Relaxed crystal structures

AlAsO4 (P3121), relaxed in PBE:
{"group": "P3_121", "cell": {"a": 5.139, "c": 11.445}, "sites": [["Al", "3a", 0.4625, 0, "1/3"], ["As", "3b", 0.4612, 0, "5/6"], ["O", "6c", 0.407, 0.2901, 0.3875], ["O", "6c", 0.4064, 0.2799, 0.8824]]}

AlNbO4 (C2/m), relaxed in PBE:
{"group": "C2/m", "cell": {"a": 12.252, "b": 3.794, "c": 6.536, "beta": 107.77}, "sites": [["Al", "4i", 0.202, 0, 0.323], ["Nb", "4i", 0.1044, 0, 0.7369], ["O", "4i", 0.1403, 0, 0.0252], ["O", "4i", 0.2626, 0, 0.6417], ["O", "4i", 0.0566, 0, 0.3609], ["O", "4i", 0.3576, 0, 0.2952]]}

AlVO4 (F-43m), relaxed in PBE:
{"group": "F-43m", "cell": {"a": 8.013}, "sites": [["Al", "4a", 0, 0, 0], ["V", "4c", 0.25, 0.25, 0.25], ["O", "16e", 0.1268, 0.1268, 0.1268]]}

AlAsO4 (F-43m), relaxed in PBE:
{"group": "F-43m", "cell": {"a": 7.887}, "sites": [["Al", "4a", 0, 0, 0], ["As", "4c", 0.25, 0.25, 0.25], ["O", "16e", 0.1275, 0.1275, 0.1275]]}

AlNbO4 (F-43m), relaxed in PBE:
{"group": "F-43m", "cell": {"a": 8.329}, "sites": [["Al", "4a", 0, 0, 0], ["Nb", "4c", 0.25, 0.25, 0.25], ["O", "16e", 0.1221, 0.1221, 0.1221]]}

Al2V4O13 (C2), relaxed in PBE:
{"group": "C2", "cell": {"a": 9.294, "b": 14.469, "c": 8.55, "beta": 104.86}, "sites": [["Al", "2a", 0, 0, 0], ["Al", "2b", 0, 0.2944, 0.5], ["V", "4c", 0.0773, 0.1944, 0.8483], ["V", "4c", 0.3153, 0.3371, 0.754], ["O", "2a", 0, 0.2434, 0], ["O", "4c", 0.0801, 0.0787, 0.8821], ["O", "4c", 0.9723, 0.2202, 0.66], ["O", "4c", 0.2512, 0.2389, 0.8635], ["O", "4c", 0.163, 0.3549, 0.5883], ["O", "4c", 0.8578, 0.9337, 0.8778], ["O", "4c", 0.4575, 0.3032, 0.6987]]}

Al2V4O13 (C2/m), relaxed in PBE:
{"group": "C2/m", "cell": {"a": 13.812, "b": 5.732, "c": 11.294, "beta": 71.01}, "sites": [["Al", "4i", 0.6632, 0, 0.1763], ["V", "4i", 0.8978, 0, 0.9379], ["V", "4i", 0.7647, 0, 0.403], ["O", "2a", 0, 0, 0], ["O", "4i", 0.7874, 0, 0.0595], ["O", "8j", 0.6006, 0.2539, 0.1473], ["O", "4i", 0.6743, 0, 0.325], ["O", "4i", 0.8768, 0, 0.301], ["O", "4f", 0.25, 0.25, 0.5]]}

Al2V4O13 (C2), relaxed in PBE:
{"group": "C2", "cell": {"a": 20.121, "b": 9.855, "c": 5.649, "beta": 104.51}, "sites": [["Al", "4c", 0.7836, 0.837, 0.7596], ["V", "4c", 0.7691, 0.1632, 0.7887], ["V", "4c", 0.9155, 1.0234, 0.806], ["O", "2a", 0, 0.0306, 0], ["O", "4c", 0.9172, 1.0435, 0.5276], ["O", "4c", 0.7421, -0.0015, 0.7453], ["O", "4c", 0.872, 0.8747, 0.8316], ["O", "4c", 0.8584, 0.1549, 0.875], ["O", "4c", 0.7393, 0.2372, 1.0148], ["O", "4c", 0.7432, 0.2523, 0.5226]]}

YAlO3 (P63/mmc), relaxed in PBE:
{"group": "P6_3/mmc", "cell": {"a": 3.479, "c": 11.455}, "sites": [["Y", "2a", 0, 0, 0], ["Al", "2c", "1/3", "2/3", 0.25], ["O", "2b", 0, 0, 0.25], ["O", "4f", "1/3", "2/3", 0.0912]]}

LiAlO2 (P41212), relaxed in PBE:
{"group": "P4_12_12", "cell": {"a": 5.223, "c": 6.297}, "sites": [["Al", "4a", 0.1763, 0.1763, 0], ["Li", "4a", 0.8139, 0.8139, 0], ["O", "8b", 0.337, 0.2917, 0.7714]]}
